Relaxed structures from a DFT study of Mg substituting for Ni at the Σ5 (310)[001] symmetric tilt grain boundary in CsCl-type NiAl

They can include metastable forms and reference structures, such as a clean host or a free molecule. Learned potentials proposed many of the starting structures, and made any amorphous part.

A periodic cell (Al84MgNi83), relaxed in r2SCAN with the first 24 atoms held:
168
Lattice="8.5913 0 0 0 9.056 0 0 0 26.1439" pbc="T T T"
Ni 0 1.01 0
Ni 2.864 1.01 0
Ni 5.728 1.01 0
Al 1.432 5.395 0
Al 4.296 5.395 0
Al 7.159 5.395 0
Ni 0 7.196 1.179
Ni 2.864 7.196 1.179
Ni 5.728 7.196 1.179
Al 1.432 2.71 1.275
Al 4.296 2.71 1.275
Al 7.159 2.71 1.275
Al 1.432 0.002 1.853
Al 4.296 0.002 1.853
Al 7.159 0.002 1.853
Al 1.432 0.002 24.291
Al 4.296 0.002 24.291
Al 7.159 0.002 24.291
Al 1.432 2.71 24.869
Al 4.296 2.71 24.869
Al 7.159 2.71 24.869
Ni 0 7.196 24.965
Ni 2.864 7.196 24.965
Ni 5.728 7.196 24.965
Ni 0 4.559 2.003
Ni 2.864 4.559 2.006
Ni 5.728 4.559 2.006
Al 1.432 6.315 2.903
Al 4.296 6.315 2.904
Al 7.16 6.315 2.904
Ni 0 1.748 2.956
Ni 2.865 1.748 2.956
Ni 5.726 1.748 2.956
Ni 0.001 8.138 3.732
Ni 2.865 8.139 3.727
Ni 5.728 8.139 3.727
Al 1.431 3.587 3.84
Al 4.296 3.586 3.84
Al 7.162 3.587 3.84
Al 1.433 0.845 4.709
Al 4.296 0.844 4.713
Al 7.159 0.845 4.709
Ni 0.002 5.388 4.716
Ni 2.864 5.388 4.719
Ni 5.73 5.388 4.719
Ni 2.861 2.634 5.649
Ni 5.734 2.634 5.648
Al 1.435 7.198 5.567
Al 4.297 7.204 5.566
Al 7.159 7.198 5.567
Ni 0.002 2.631 5.655
Al 1.43 4.442 6.52
Al 4.298 4.443 6.512
Al 7.165 4.442 6.52
Ni 0.002 8.972 6.474
Ni 2.858 8.982 6.488
Ni 5.737 8.982 6.488
Al 1.427 1.695 7.449
Al 4.298 1.704 7.433
Al 7.168 1.695 7.448
Ni 0.002 6.267 7.363
Ni 2.866 6.26 7.359
Ni 5.729 6.26 7.359
Ni 0.002 3.5 8.339
Ni 2.871 3.504 8.32
Ni 5.725 3.503 8.32
Al 1.433 8.068 8.284
Al 4.298 8.074 8.268
Al 7.164 8.068 8.284
Al 1.435 5.311 9.189
Al 4.299 5.286 9.188
Al 7.162 5.311 9.189
Ni 0.003 0.777 9.332
Ni 2.886 0.797 9.273
Ni 5.71 0.797 9.273
Ni 2.907 7.115 10.003
Ni 5.692 7.116 10.002
Al 1.454 2.606 10.123
Al 7.143 2.605 10.123
Ni 0.004 7.142 10.053
Al 4.299 2.598 10.158
Ni 0.004 4.359 11.044
Al 1.536 8.828 11.032
Al 7.062 8.828 11.032
Ni 5.734 4.349 11.073
Ni 2.865 4.35 11.072
Al 4.299 8.935 11.132
Al 1.459 6.231 11.763
Al 7.14 6.231 11.763
Al 4.3 6.253 11.77
Ni 2.849 1.712 11.904
Ni 5.747 1.712 11.904
Mg 0.003 1.53 12.282
Ni 0.004 7.928 12.901
Ni 2.858 8.069 13.022
Ni 5.742 8.07 13.022
Al 4.3 3.643 13.082
Al 1.463 3.776 13.153
Al 7.137 3.776 13.153
Ni 2.817 1.994 14.271
Ni 5.783 1.994 14.271
Al 1.44 6.423 14.322
Al 4.301 6.44 14.317
Al 7.161 6.423 14.323
Ni 0.004 2.155 14.499
Al 1.397 0.105 14.83
Al 4.3 0.118 14.829
Al 7.202 0.105 14.831
Ni 2.896 4.605 15.114
Ni 5.704 4.605 15.114
Ni 0.004 4.624 15.181
Al 4.3 2.799 16.001
Ni 0.004 7.365 16.006
Ni 2.865 7.405 15.981
Ni 5.735 7.406 15.981
Al 1.499 2.849 16.094
Al 7.1 2.85 16.095
Ni 2.869 0.934 16.777
Ni 5.729 0.935 16.778
Ni 0.004 0.961 16.812
Al 1.452 5.545 16.944
Al 7.146 5.545 16.944
Al 4.299 5.554 16.93
Ni 0.003 3.714 17.836
Ni 2.901 3.725 17.846
Ni 5.697 3.724 17.846
Al 1.435 8.235 17.791
Al 4.299 8.232 17.789
Al 7.163 8.235 17.791
Al 4.298 1.845 18.652
Al 1.444 1.855 18.666
Al 7.154 1.854 18.666
Ni 0.003 6.427 18.76
Ni 2.87 6.437 18.763
Ni 5.727 6.437 18.763
Ni 0.003 0.059 19.586
Ni 2.869 0.051 19.595
Ni 5.727 0.051 19.595
Al 1.438 4.596 19.628
Al 4.298 4.606 19.644
Al 7.158 4.596 19.628
Ni 2.872 2.746 20.468
Ni 5.724 2.746 20.468
Ni 0.002 2.752 20.462
Al 1.432 7.321 20.558
Al 4.297 7.32 20.564
Al 7.163 7.321 20.558
Al 1.433 0.93 21.398
Al 4.297 0.928 21.401
Al 7.161 0.93 21.398
Ni 0.001 5.484 21.43
Ni 2.862 5.488 21.439
Ni 5.731 5.488 21.439
Al 1.433 3.649 22.296
Al 7.16 3.649 22.296
Al 4.297 3.65 22.301
Ni 0.001 8.204 22.409
Ni 2.863 8.202 22.411
Ni 5.73 8.202 22.411
Ni 0 1.786 23.172
Ni 2.864 1.785 23.172
Ni 5.729 1.785 23.172
Al 1.43 6.362 23.235
Al 4.296 6.362 23.237
Al 7.162 6.362 23.235
Ni 0 4.58 24.139
Ni 2.863 4.582 24.141
Ni 5.729 4.582 24.141

A periodic cell (Al84MgNi83), relaxed in r2SCAN with the first 24 atoms held:
168
Lattice="8.5913 0 0 0 9.056 0 0 0 26.1439" pbc="T T T"
Ni 0 1.01 0
Ni 2.864 1.01 0
Ni 5.728 1.01 0
Al 1.432 5.395 0
Al 4.296 5.395 0
Al 7.159 5.395 0
Ni 0 7.196 1.179
Ni 2.864 7.196 1.179
Ni 5.728 7.196 1.179
Al 1.432 2.71 1.275
Al 4.296 2.71 1.275
Al 7.159 2.71 1.275
Al 1.432 0.002 1.853
Al 4.296 0.002 1.853
Al 7.159 0.002 1.853
Al 1.432 0.002 24.291
Al 4.296 0.002 24.291
Al 7.159 0.002 24.291
Al 1.432 2.71 24.869
Al 4.296 2.71 24.869
Al 7.159 2.71 24.869
Ni 0 7.196 24.965
Ni 2.864 7.196 24.965
Ni 5.728 7.196 24.965
Ni 0 4.572 1.997
Ni 2.864 4.572 1.999
Ni 5.728 4.572 1.999
Al 1.432 6.337 2.907
Al 4.296 6.337 2.907
Al 7.16 6.337 2.908
Ni 0 1.766 2.955
Ni 2.863 1.767 2.957
Ni 5.728 1.767 2.957
Ni 0.001 8.166 3.73
Ni 2.864 8.167 3.732
Ni 5.73 8.167 3.732
Al 1.431 3.622 3.834
Al 4.296 3.622 3.834
Al 7.162 3.622 3.834
Al 1.429 0.885 4.717
Al 4.296 0.887 4.714
Al 7.163 0.885 4.717
Ni 0.002 5.434 4.718
Ni 2.863 5.433 4.716
Ni 5.73 5.433 4.717
Ni 0.002 2.696 5.647
Ni 2.86 2.697 5.642
Ni 5.734 2.697 5.642
Al 1.431 7.254 5.578
Al 4.297 7.252 5.574
Al 7.163 7.254 5.578
Al 1.433 4.514 6.521
Al 4.297 4.513 6.517
Al 7.162 4.514 6.521
Ni 0.002 9.047 6.51
Ni 2.862 9.044 6.495
Ni 5.732 9.044 6.495
Al 1.436 1.784 7.438
Al 4.298 1.792 7.417
Al 7.159 1.784 7.438
Ni 0.002 6.335 7.392
Ni 2.864 6.332 7.377
Ni 5.73 6.333 7.377
Ni 0.002 3.598 8.331
Ni 2.865 3.594 8.328
Ni 5.73 3.594 8.328
Al 1.436 8.146 8.298
Al 4.298 8.147 8.28
Al 7.161 8.146 8.298
Ni 2.909 0.898 9.245
Ni 5.687 0.898 9.245
Al 1.437 5.409 9.209
Al 4.298 5.393 9.204
Al 7.159 5.409 9.209
Ni 0.002 0.896 9.255
Ni 2.901 7.247 10.046
Ni 5.697 7.247 10.045
Al 1.436 2.702 10.139
Al 7.161 2.701 10.139
Ni 0.004 7.258 10.105
Al 4.298 2.691 10.151
Al 1.52 0.003 10.985
Al 7.077 0.003 10.986
Ni 2.873 4.441 11.062
Ni 5.725 4.441 11.062
Ni 0.003 4.476 11.073
Al 4.299 9.024 11.178
Al 1.488 6.316 11.781
Al 4.3 6.331 11.795
Al 7.111 6.317 11.781
Ni 0.003 1.79 11.86
Ni 2.861 1.812 11.89
Ni 5.736 1.812 11.89
Al 1.43 3.61 13.074
Al 4.3 3.631 13.073
Al 7.17 3.609 13.073
Ni 2.837 8.065 13.072
Ni 5.763 8.065 13.072
Mg 0.004 8.397 13.074
Ni 0.005 1.79 14.289
Ni 2.863 1.812 14.259
Ni 5.737 1.813 14.259
Al 1.489 6.316 14.365
Al 4.301 6.331 14.351
Al 7.113 6.317 14.366
Al 4.3 9.023 14.968
Ni 2.875 4.441 15.085
Ni 5.726 4.441 15.084
Ni 0.004 4.476 15.074
Al 1.522 0.002 15.162
Al 7.078 0.002 15.162
Al 1.437 2.701 16.008
Al 4.3 2.691 15.997
Al 7.163 2.701 16.009
Ni 0.005 7.258 16.042
Ni 2.903 7.245 16.102
Ni 5.697 7.245 16.103
Ni 0.004 0.895 16.893
Ni 2.91 0.897 16.903
Ni 5.689 0.897 16.903
Al 1.438 5.409 16.938
Al 4.299 5.393 16.942
Al 7.161 5.409 16.938
Ni 0.003 3.599 17.816
Ni 2.867 3.595 17.819
Ni 5.732 3.595 17.82
Al 1.437 8.144 17.848
Al 7.162 8.144 17.848
Al 4.299 8.146 17.866
Al 1.437 1.784 18.708
Al 4.298 1.792 18.729
Al 7.16 1.784 18.708
Ni 0.003 6.335 18.754
Ni 2.865 6.331 18.769
Ni 5.731 6.332 18.769
Al 1.433 4.514 19.625
Al 4.298 4.513 19.629
Al 7.163 4.515 19.625
Ni 0.003 9.047 19.635
Ni 2.863 9.044 19.651
Ni 5.733 9.044 19.651
Ni 0.002 2.697 20.497
Ni 2.861 2.698 20.503
Ni 5.735 2.698 20.502
Al 1.431 7.253 20.567
Al 4.297 7.252 20.571
Al 7.164 7.253 20.567
Al 1.43 0.886 21.428
Al 4.297 0.888 21.431
Al 7.164 0.886 21.428
Ni 0.002 5.433 21.426
Ni 2.863 5.433 21.428
Ni 5.731 5.433 21.428
Al 1.431 3.622 22.311
Al 4.297 3.622 22.31
Al 7.162 3.622 22.31
Ni 0.001 8.167 22.413
Ni 2.864 8.168 22.412
Ni 5.729 8.168 22.412
Ni 0 1.767 23.188
Ni 2.863 1.767 23.187
Ni 5.729 1.768 23.186
Al 1.432 6.337 23.237
Al 4.296 6.337 23.237
Al 7.16 6.337 23.237
Ni 0 4.572 24.148
Ni 2.864 4.573 24.146
Ni 5.728 4.573 24.145

A periodic cell (Al84MgNi83), relaxed in r2SCAN with the first 24 atoms held:
168
Lattice="8.5913 0 0 0 9.056 0 0 0 26.1439" pbc="T T T"
Ni 0 1.01 0
Ni 2.864 1.01 0
Ni 5.728 1.01 0
Al 1.432 5.395 0
Al 4.296 5.395 0
Al 7.159 5.395 0
Ni 0 7.196 1.179
Ni 2.864 7.196 1.179
Ni 5.728 7.196 1.179
Al 1.432 2.71 1.275
Al 4.296 2.71 1.275
Al 7.159 2.71 1.275
Al 1.432 0.002 1.853
Al 4.296 0.002 1.853
Al 7.159 0.002 1.853
Al 1.432 0.002 24.291
Al 4.296 0.002 24.291
Al 7.159 0.002 24.291
Al 1.432 2.71 24.869
Al 4.296 2.71 24.869
Al 7.159 2.71 24.869
Ni 0 7.196 24.965
Ni 2.864 7.196 24.965
Ni 5.728 7.196 24.965
Ni 0 4.574 2.005
Ni 2.865 4.574 2.006
Ni 5.727 4.574 2.006
Al 1.432 6.345 2.911
Al 4.296 6.346 2.911
Al 7.16 6.346 2.911
Ni 0 1.777 2.962
Ni 2.864 1.776 2.962
Ni 5.728 1.776 2.962
Ni 0.001 8.181 3.731
Ni 2.863 8.186 3.73
Ni 5.731 8.185 3.73
Al 1.433 3.632 3.846
Al 4.296 3.632 3.849
Al 7.16 3.633 3.846
Al 1.428 0.907 4.726
Al 4.296 0.91 4.728
Al 7.165 0.907 4.726
Ni 0.002 5.451 4.721
Ni 2.863 5.453 4.723
Ni 5.731 5.453 4.723
Al 1.429 7.282 5.581
Al 4.297 7.288 5.566
Al 7.165 7.282 5.581
Ni 0.001 2.715 5.671
Ni 2.86 2.713 5.671
Ni 5.735 2.713 5.671
Ni 0.001 0.017 6.527
Ni 2.852 0.025 6.505
Ni 5.743 0.025 6.505
Al 1.43 4.544 6.534
Al 4.297 4.544 6.528
Al 7.165 4.544 6.534
Ni 0.002 6.384 7.391
Ni 2.874 6.389 7.367
Ni 5.721 6.389 7.367
Al 1.433 1.812 7.474
Al 4.297 1.817 7.468
Al 7.162 1.812 7.474
Ni 2.87 3.648 8.344
Ni 5.724 3.648 8.344
Al 1.427 8.198 8.332
Al 4.298 8.199 8.265
Al 7.169 8.198 8.333
Ni 0.002 3.656 8.385
Al 1.479 5.511 9.181
Al 4.298 5.453 9.228
Al 7.117 5.511 9.181
Ni 0.002 0.902 9.341
Ni 2.907 0.889 9.328
Ni 5.688 0.89 9.328
Ni 2.93 7.349 10.044
Ni 5.668 7.349 10.045
Al 1.497 2.669 10.108
Al 7.099 2.669 10.109
Al 4.298 2.768 10.166
Ni 0.004 7.315 10.166
Ni 2.812 4.513 11.117
Ni 5.786 4.513 11.118
Al 1.442 0.07 11.233
Al 7.154 0.07 11.233
Al 4.298 0.03 11.255
Mg 0.003 4.526 11.266
Al 4.299 6.382 11.803
Al 1.594 6.54 11.808
Al 7.005 6.54 11.808
Ni 2.887 1.901 11.907
Ni 5.71 1.9 11.908
Ni 0.003 1.961 11.898
Al 4.3 3.658 13.118
Ni 0.004 8.023 13.072
Ni 2.904 8.102 13.156
Ni 5.695 8.104 13.155
Al 1.546 3.541 13.26
Al 7.054 3.54 13.261
Ni 2.91 1.746 14.289
Ni 5.69 1.746 14.29
Ni 0.004 1.764 14.263
Al 1.434 6.266 14.336
Al 7.167 6.266 14.336
Al 4.3 6.301 14.363
Al 1.429 8.981 14.984
Al 4.3 8.967 15.049
Al 7.17 8.981 14.984
Ni 0.004 4.42 15.094
Ni 2.896 4.436 15.161
Ni 5.704 4.437 15.162
Al 1.443 2.644 16.01
Al 4.3 2.644 16.036
Al 7.157 2.644 16.01
Ni 0.004 7.211 16.054
Ni 2.848 7.204 16.071
Ni 5.752 7.204 16.071
Ni 0.004 0.828 16.84
Ni 2.859 0.821 16.862
Ni 5.74 0.821 16.862
Al 1.427 5.376 16.951
Al 4.299 5.391 16.974
Al 7.172 5.376 16.951
Ni 0.003 3.56 17.814
Ni 2.864 3.567 17.826
Ni 5.734 3.567 17.826
Al 1.427 8.109 17.835
Al 4.299 8.106 17.836
Al 7.171 8.109 17.835
Al 1.431 1.745 18.69
Al 4.298 1.745 18.693
Al 7.166 1.745 18.689
Ni 0.003 6.31 18.779
Ni 2.86 6.316 18.777
Ni 5.737 6.316 18.778
Al 1.431 4.488 19.627
Al 4.298 4.492 19.63
Al 7.165 4.489 19.628
Ni 0.002 9.016 19.634
Ni 2.863 9.015 19.626
Ni 5.732 9.015 19.626
Ni 0.002 2.666 20.486
Ni 2.864 2.67 20.48
Ni 5.732 2.67 20.48
Al 1.433 7.237 20.573
Al 4.297 7.237 20.57
Al 7.162 7.237 20.573
Al 1.434 0.868 21.42
Al 4.297 0.868 21.417
Al 7.159 0.868 21.42
Ni 0.002 5.416 21.432
Ni 2.865 5.418 21.43
Ni 5.729 5.418 21.43
Al 1.434 3.605 22.303
Al 4.297 3.605 22.3
Al 7.16 3.605 22.303
Ni 0.001 8.159 22.416
Ni 2.865 8.157 22.414
Ni 5.728 8.157 22.414
Ni 0 1.759 23.181
Ni 2.865 1.758 23.181
Ni 5.727 1.758 23.18
Al 1.433 6.329 23.239
Al 4.296 6.329 23.238
Al 7.16 6.329 23.239
Ni 0 4.565 24.14
Ni 2.865 4.566 24.142
Ni 5.726 4.566 24.141

A periodic cell (Al84MgNi83), relaxed in r2SCAN with the first 24 atoms held:
168
Lattice="8.5913 0 0 0 9.056 0 0 0 26.1439" pbc="T T T"
Ni 0 1.01 0
Ni 2.864 1.01 0
Ni 5.728 1.01 0
Al 1.432 5.395 0
Al 4.296 5.395 0
Al 7.159 5.395 0
Ni 0 7.196 1.179
Ni 2.864 7.196 1.179
Ni 5.728 7.196 1.179
Al 1.432 2.71 1.275
Al 4.296 2.71 1.275
Al 7.159 2.71 1.275
Al 1.432 0.002 1.853
Al 4.296 0.002 1.853
Al 7.159 0.002 1.853
Al 1.432 0.002 24.291
Al 4.296 0.002 24.291
Al 7.159 0.002 24.291
Al 1.432 2.71 24.869
Al 4.296 2.71 24.869
Al 7.159 2.71 24.869
Ni 0 7.196 24.965
Ni 2.864 7.196 24.965
Ni 5.728 7.196 24.965
Ni 0 4.571 2.009
Ni 2.863 4.571 2.007
Ni 5.729 4.571 2.007
Al 1.431 6.342 2.909
Al 4.296 6.341 2.908
Al 7.161 6.342 2.909
Ni 0 1.773 2.96
Ni 2.857 1.777 2.957
Ni 5.734 1.777 2.957
Ni 0.001 8.179 3.732
Ni 2.861 8.179 3.727
Ni 5.732 8.179 3.727
Al 4.296 3.627 3.846
Al 1.43 3.624 3.851
Al 7.162 3.624 3.851
Al 1.428 0.903 4.727
Al 4.296 0.913 4.698
Al 7.164 0.903 4.727
Ni 0.001 5.445 4.724
Ni 2.861 5.443 4.717
Ni 5.734 5.443 4.717
Al 1.431 7.273 5.579
Al 4.297 7.267 5.565
Al 7.163 7.273 5.579
Ni 0.001 2.703 5.686
Ni 2.865 2.702 5.674
Ni 5.729 2.702 5.675
Ni 0.001 0.023 6.52
Ni 2.902 0.02 6.469
Ni 5.691 0.02 6.469
Al 1.432 4.544 6.529
Al 4.297 4.532 6.521
Al 7.162 4.544 6.529
Ni 0.002 6.39 7.435
Ni 2.887 6.372 7.374
Ni 5.707 6.372 7.374
Al 1.437 1.801 7.49
Al 4.298 1.78 7.491
Al 7.157 1.801 7.49
Al 1.52 8.22 8.227
Al 7.076 8.22 8.227
Ni 0.002 3.642 8.343
Ni 2.877 3.619 8.324
Ni 5.717 3.62 8.324
Al 4.298 8.19 8.352
Al 1.492 5.414 9.205
Al 7.104 5.414 9.204
Al 4.298 5.483 9.216
Ni 0.002 0.886 9.377
Ni 2.842 0.88 9.4
Ni 5.753 0.88 9.4
Al 4.298 2.737 10.1
Al 1.44 2.754 10.151
Al 7.156 2.753 10.151
Ni 2.825 7.345 10.15
Ni 5.774 7.346 10.151
Mg 0.003 7.439 10.171
Ni 2.91 4.515 11.052
Ni 5.687 4.516 11.051
Ni 0.003 4.551 11.052
Al 4.298 0.049 11.31
Al 1.526 0.15 11.476
Al 7.071 0.151 11.476
Al 4.299 6.387 11.812
Ni 0.003 1.982 11.889
Ni 2.925 2.008 11.893
Ni 5.671 2.008 11.893
Al 1.527 6.289 11.91
Al 7.072 6.288 11.911
Al 1.439 3.659 13.107
Al 4.3 3.693 13.125
Al 7.161 3.659 13.106
Ni 0.003 7.975 13.091
Ni 2.899 8.003 13.181
Ni 5.701 8.004 13.18
Ni 2.865 1.772 14.245
Ni 5.736 1.772 14.245
Ni 0.005 1.782 14.252
Al 1.432 6.289 14.423
Al 4.301 6.282 14.387
Al 7.169 6.289 14.423
Al 1.431 8.992 14.984
Al 4.3 8.998 15.006
Al 7.168 8.992 14.984
Ni 0.005 4.42 15.125
Ni 2.872 4.42 15.125
Ni 5.728 4.42 15.125
Al 1.438 2.649 15.996
Al 4.3 2.645 15.994
Al 7.162 2.649 15.996
Ni 0.004 7.24 16.093
Ni 2.873 7.234 16.092
Ni 5.727 7.234 16.092
Ni 0.004 0.836 16.842
Ni 2.864 0.838 16.846
Ni 5.736 0.838 16.846
Al 1.436 5.381 16.966
Al 4.299 5.383 16.961
Al 7.163 5.381 16.966
Ni 0.003 3.558 17.812
Ni 2.869 3.558 17.812
Ni 5.729 3.558 17.811
Al 1.436 8.123 17.849
Al 7.162 8.123 17.849
Al 4.299 8.124 17.85
Al 1.434 1.749 18.687
Al 4.299 1.748 18.687
Al 7.163 1.749 18.687
Ni 0.003 6.319 18.784
Ni 2.866 6.319 18.783
Ni 5.73 6.319 18.783
Al 1.434 4.489 19.623
Al 4.298 4.489 19.623
Al 7.162 4.489 19.623
Ni 0.003 9.023 19.643
Ni 2.865 9.025 19.642
Ni 5.731 9.025 19.642
Ni 0.002 2.669 20.481
Ni 2.866 2.669 20.481
Ni 5.73 2.669 20.481
Al 1.434 7.239 20.575
Al 4.298 7.24 20.575
Al 7.161 7.239 20.575
Al 1.433 0.872 21.425
Al 4.297 0.872 21.424
Al 7.161 0.872 21.425
Ni 0.002 5.417 21.428
Ni 2.865 5.417 21.427
Ni 5.729 5.417 21.427
Al 1.433 3.606 22.301
Al 4.297 3.606 22.301
Al 7.161 3.606 22.301
Ni 0.001 8.159 22.416
Ni 2.865 8.159 22.417
Ni 5.728 8.159 22.417
Ni 0 1.76 23.184
Ni 2.865 1.761 23.183
Ni 5.727 1.761 23.183
Al 1.433 6.329 23.238
Al 4.296 6.329 23.238
Al 7.16 6.329 23.238
Ni 0 4.566 24.139
Ni 2.864 4.566 24.139
Ni 5.728 4.566 24.139

A slab (Al84MgNi83, net moment 1.6 μB), relaxed in r2SCAN with the first 24 atoms held:
168
Lattice="8.5913 0 0 0 9.056 0 0 0 38.56" pbc="T T F"
Al 1.433 8.987 15.665
Al 4.297 8.987 15.665
Al 7.16 8.987 15.665
Al 1.433 2.622 16.239
Al 4.297 2.622 16.239
Al 7.16 2.622 16.239
Ni 0.001 7.125 16.329
Ni 2.865 7.125 16.329
Ni 5.728 7.125 16.329
Ni 0.001 0.925 17.533
Ni 2.865 0.925 17.533
Ni 5.728 0.925 17.533
Al 1.433 5.325 17.505
Al 4.297 5.325 17.505
Al 7.16 5.325 17.505
Ni 0.001 7.131 18.692
Ni 2.865 7.131 18.692
Ni 5.728 7.131 18.692
Al 1.433 2.632 18.786
Al 4.297 2.632 18.786
Al 7.16 2.632 18.786
Al 1.433 8.985 19.389
Al 4.297 8.985 19.389
Al 7.16 8.985 19.389
Mg 0.002 4.928 5.936
Al 1.445 8.833 6.501
Al 4.298 8.802 6.498
Al 7.152 8.833 6.502
Ni 2.841 4.552 6.641
Ni 5.754 4.551 6.641
Al 1.458 2.708 7.269
Al 4.297 2.712 7.256
Al 7.138 2.708 7.268
Ni 2.848 7.114 7.385
Ni 5.748 7.113 7.385
Ni 0.002 7.158 7.422
Ni 0.003 0.889 8.107
Ni 2.884 0.852 8.14
Ni 5.711 0.851 8.14
Al 1.427 5.357 8.348
Al 4.298 5.369 8.33
Al 7.169 5.357 8.348
Ni 0.002 3.5 9.211
Ni 2.864 3.508 9.214
Ni 5.733 3.508 9.214
Al 1.442 8.079 9.174
Al 4.298 8.06 9.161
Al 7.154 8.079 9.174
Al 1.438 1.685 10.02
Al 4.298 1.69 10.023
Al 7.158 1.685 10.02
Ni 0.002 6.283 10.139
Ni 2.87 6.278 10.154
Ni 5.726 6.278 10.154
Al 1.433 4.437 10.993
Al 4.298 4.435 10.989
Al 7.162 4.437 10.993
Ni 0.002 8.957 10.994
Ni 2.87 8.953 10.997
Ni 5.726 8.952 10.996
Ni 0.002 2.598 11.831
Ni 2.865 2.599 11.841
Ni 5.73 2.599 11.841
Al 1.432 7.178 11.935
Al 4.297 7.177 11.941
Al 7.163 7.177 11.936
Al 1.433 0.803 12.777
Al 4.297 0.804 12.778
Al 7.161 0.803 12.777
Ni 0.002 5.356 12.796
Ni 2.865 5.353 12.799
Ni 5.729 5.353 12.799
Al 1.432 3.538 13.663
Al 4.297 3.537 13.664
Al 7.163 3.538 13.663
Ni 0.002 8.094 13.778
Ni 2.865 8.095 13.777
Ni 5.73 8.095 13.777
Ni 0.001 1.692 14.53
Ni 2.865 1.691 14.534
Ni 5.729 1.692 14.533
Al 1.433 6.258 14.606
Al 4.297 6.258 14.606
Al 7.161 6.257 14.606
Ni 0.001 4.485 15.507
Ni 2.865 4.485 15.504
Ni 5.729 4.485 15.503
Ni 0.002 4.506 19.5
Ni 2.865 4.506 19.499
Ni 5.729 4.506 19.499
Al 1.433 6.27 20.427
Al 4.297 6.27 20.428
Al 7.161 6.271 20.427
Ni 0.001 1.698 20.487
Ni 2.865 1.698 20.488
Ni 5.729 1.698 20.488
Al 1.434 3.563 21.346
Al 4.297 3.563 21.346
Al 7.161 3.563 21.346
Ni 0.002 8.091 21.275
Ni 2.865 8.091 21.275
Ni 5.729 8.091 21.275
Ni 0.002 5.371 22.235
Ni 2.866 5.371 22.235
Ni 5.73 5.371 22.235
Al 1.433 0.815 22.254
Al 4.297 0.815 22.254
Al 7.161 0.815 22.254
Ni 0.003 2.645 23.149
Ni 2.866 2.645 23.15
Ni 5.73 2.645 23.15
Al 1.434 7.181 23.131
Al 4.298 7.181 23.131
Al 7.162 7.181 23.131
Al 1.434 4.464 24.049
Al 4.298 4.464 24.049
Al 7.162 4.464 24.049
Ni 0.003 8.975 24.059
Ni 2.866 8.975 24.059
Ni 5.73 8.975 24.059
Al 1.435 1.743 24.946
Al 4.299 1.743 24.946
Al 7.162 1.743 24.946
Ni 0.003 6.266 24.962
Ni 2.866 6.266 24.962
Ni 5.73 6.266 24.962
Ni 0.003 3.557 25.851
Ni 2.867 3.557 25.851
Ni 5.731 3.557 25.851
Al 1.435 8.072 25.862
Al 4.299 8.072 25.861
Al 7.163 8.072 25.862
Ni 0.003 0.86 26.746
Ni 2.867 0.86 26.747
Ni 5.731 0.86 26.747
Al 1.435 5.348 26.796
Al 4.299 5.348 26.796
Al 7.163 5.348 26.796
Al 1.436 2.678 27.667
Al 4.3 2.678 27.667
Al 7.163 2.678 27.667
Ni 0.004 7.144 27.662
Ni 2.867 7.144 27.661
Ni 5.731 7.144 27.661
Al 1.436 8.983 28.52
Al 4.299 8.983 28.52
Al 7.163 8.983 28.52
Ni 0.004 4.467 28.676
Ni 2.868 4.468 28.676
Ni 5.731 4.468 28.676
Ni 0.004 1.725 29.398
Ni 2.867 1.725 29.398
Ni 5.731 1.725 29.399
Al 1.436 6.289 29.569
Al 4.3 6.289 29.569
Al 7.163 6.289 29.569
Ni 0.004 8.129 30.23
Ni 2.868 8.129 30.23
Ni 5.731 8.129 30.23
Al 1.436 3.507 30.442
Al 4.3 3.507 30.442
Al 7.163 3.507 30.442
Al 1.436 0.708 31.292
Al 4.3 0.708 31.292
Al 7.163 0.708 31.292
Ni 0.004 2.458 32.029
Ni 2.868 2.458 32.029
Ni 5.732 2.458 32.029
